Relaxed crystal structures

CsAlTeS (Cc), relaxed in r2SCAN+rVV10:
{"group": "Cc", "cell": {"a": 8.03, "b": 12.748, "c": 6.126, "beta": 114.69}, "sites": [["Cs", "4a", 0.975, 0.3631, 0.237], ["Al", "4a", -0.0055, -0.0025, 0.2861], ["S", "4a", 0.1621, 0.0872, 0.1312], ["Te", "4a", 0.7948, 0.8778, 0.923]]}

Cs3Ga3Te2S4 (C2/c), relaxed in r2SCAN+rVV10:
{"group": "C2/c", "cell": {"a": 7.513, "b": 12.681, "c": 18.628, "beta": 114.07}, "sites": [["Cs", "8f", -0.0252, 0.3618, 0.0949], ["Cs", "4e", 0, 0.6534, 0.25], ["Ga", "8f", -0.0002, -0.0013, 0.0909], ["Ga", "4e", 0, 0.006, 0.25], ["Te", "8f", 0.1856, 0.1213, 0.0317], ["S", "8f", 0.8159, 0.0969, 0.1384], ["S", "8f", 0.1838, 0.9065, 0.203]]}

Cs3B3Te2Se4 (C2/c), relaxed in r2SCAN+rVV10:
{"group": "C2/c", "cell": {"a": 7.208, "b": 12.794, "c": 17.417, "beta": 113.47}, "sites": [["Cs", "8f", 0.9808, 0.3664, 0.0872], ["Cs", "4e", 0, 0.6515, 0.25], ["B", "8f", 0.0025, 0.0024, 0.0907], ["B", "4e", 0, 0.0067, 0.25], ["Te", "8f", 0.1505, 0.1065, 0.0231], ["Se", "8f", 0.8449, 0.0932, 0.1424], ["Se", "8f", 0.1622, 0.9178, 0.1982]]}

Cs3CuSi2Te2S4 (C2/c), relaxed in r2SCAN+rVV10:
{"group": "C2/c", "cell": {"a": 7.509, "b": 12.509, "c": 17.978, "beta": 114.14}, "sites": [["Cs", "8f", 0.9871, 0.3654, 0.0964], ["Cs", "4e", 0, 0.6601, 0.25], ["Si", "8f", -0.0018, 0.0041, 0.0975], ["Cu", "4e", 0, 0.0195, 0.25], ["Te", "8f", 0.174, 0.1178, 0.0285], ["S", "8f", 0.8079, 0.1014, 0.1249], ["S", "8f", 0.1842, 0.9136, 0.1958]]}

CsAuTeS2 (C2/m), relaxed in r2SCAN+rVV10:
{"group": "C2/m", "cell": {"a": 14.359, "b": 8.138, "c": 8.148, "beta": 139.48}, "sites": [["Cs", "4i", 0.223, 0, 0.8514], ["Au", "4g", 0, 0.2437, 0], ["Te", "4i", 0.2958, 0, 0.4485], ["S", "8j", 0.041, 0.2648, 0.3323]]}

Cs3Ga2BTe2S4 (C2/c), relaxed in r2SCAN+rVV10:
{"group": "C2/c", "cell": {"a": 7.243, "b": 12.695, "c": 18.219, "beta": 111.26}, "sites": [["Cs", "8f", 0.9821, 0.3541, 0.1056], ["Cs", "4e", 0, 0.6503, 0.25], ["Ga", "8f", -0.002, -0.0032, 0.0937], ["B", "4e", 0, -0.0003, 0.25], ["Te", "8f", 0.1966, 0.116, 0.0312], ["S", "8f", 0.8384, 0.0858, 0.1605], ["S", "8f", 0.1628, 0.9105, 0.2086]]}

CsAgTeSe2 (C2/m), relaxed in r2SCAN+rVV10:
{"group": "C2/m", "cell": {"a": 15.57, "b": 8.701, "c": 8.097, "beta": 144.99}, "sites": [["Cs", "4i", 0.2443, 0, 0.9732], ["Ag", "4g", 0, 0.1616, 0], ["Te", "4i", 0.2841, 0, 0.5246], ["Se", "8j", 0.0774, 0.2745, 0.4037]]}

CsAuTeSe2 (C2/m), relaxed in r2SCAN+rVV10:
{"group": "C2/m", "cell": {"a": 14.666, "b": 7.966, "c": 8.357, "beta": 137.03}, "sites": [["Cs", "4i", 0.247, 0, 0.8737], ["Au", "4g", 0, 0.2114, 0], ["Te", "4i", 0.3062, 0, 0.4707], ["Se", "8j", 0.0391, 0.2406, 0.3348]]}

Cs3Ga2BTe2S4 (C2/c), relaxed in r2SCAN+rVV10:
{"group": "C2/c", "cell": {"a": 11.867, "b": 10.728, "c": 13.935, "beta": 89.33}, "sites": [["Cs", "8f", 0.2178, 0.7242, 0.2114], ["Cs", "4b", 0, 0.5, 0], ["Ga", "8f", 0.0087, 0.0495, 0.116], ["B", "4e", 0, 0.3336, 0.25], ["Te", "8f", 0.1672, 0.9727, -0.0031], ["S", "8f", 0.0521, 0.2547, 0.1417], ["S", "4e", 0, 0.9312, 0.25], ["S", "4e", 0, 0.5006, 0.25]]}

Cs3Ga2BTe2S4 (P-1), relaxed in r2SCAN+rVV10:
{"group": "P-1", "cell": {"a": 8.427, "b": 7.579, "c": 13.861, "alpha": 89.73, "beta": 89.54, "gamma": 84.22}, "sites": [["Cs", "2i", 0.49, 0.9561, 0.1968], ["Cs", "2i", 0.0772, 0.5078, 0.2707], ["Cs", "1e", 0.5, 0.5, 0], ["Cs", "1h", 0.5, 0.5, 0.5], ["Ga", "2i", 0.9642, 0.0674, 0.1167], ["Ga", "2i", 0.9464, 0.048, 0.3854], ["B", "2i", 0.6677, 0.3341, 0.249], ["Te", "2i", 0.1688, 0.1678, 0.9872], ["Te", "2i", 0.8897, 0.7765, 0.4929], ["S", "2i", 0.7923, 0.3178, 0.1398], ["S", "2i", 0.6992, 0.1919, 0.3557], ["S", "2i", 0.0946, 0.9726, 0.2516], ["S", "2i", 0.4944, 0.4921, 0.2483]]}
